Relaxed point defects in PrMg2 (P4/nmm)

Each is one defect in a periodic cell, named by the atoms that it adds and removes. Nearby atoms may have rearranged, and its site needn't be the most stable one. Unless it was free, the lattice is the bulk crystal's, which may come from another functional.

One interstitial H atom (HMg8Pr4, net moment 0.8 μB), relaxed in r2SCAN with the lattice free:
13
Lattice="5.2478 0 0 0 5.2478 0 0 0 11.7673" pbc="T T T"
H 1.214 3.856 0.009
Pr 3.837 3.856 0.228
Mg 3.837 1.232 2.147
Mg 1.214 3.856 2.238
Pr 1.214 1.232 4.043
Mg 3.837 3.856 4.057
Mg 3.837 1.232 5.893
Mg 1.214 3.856 5.893
Mg 1.214 1.232 7.729
Pr 3.837 3.856 7.743
Mg 1.214 3.856 9.548
Mg 3.837 1.232 9.639
Pr 1.214 1.232 11.558
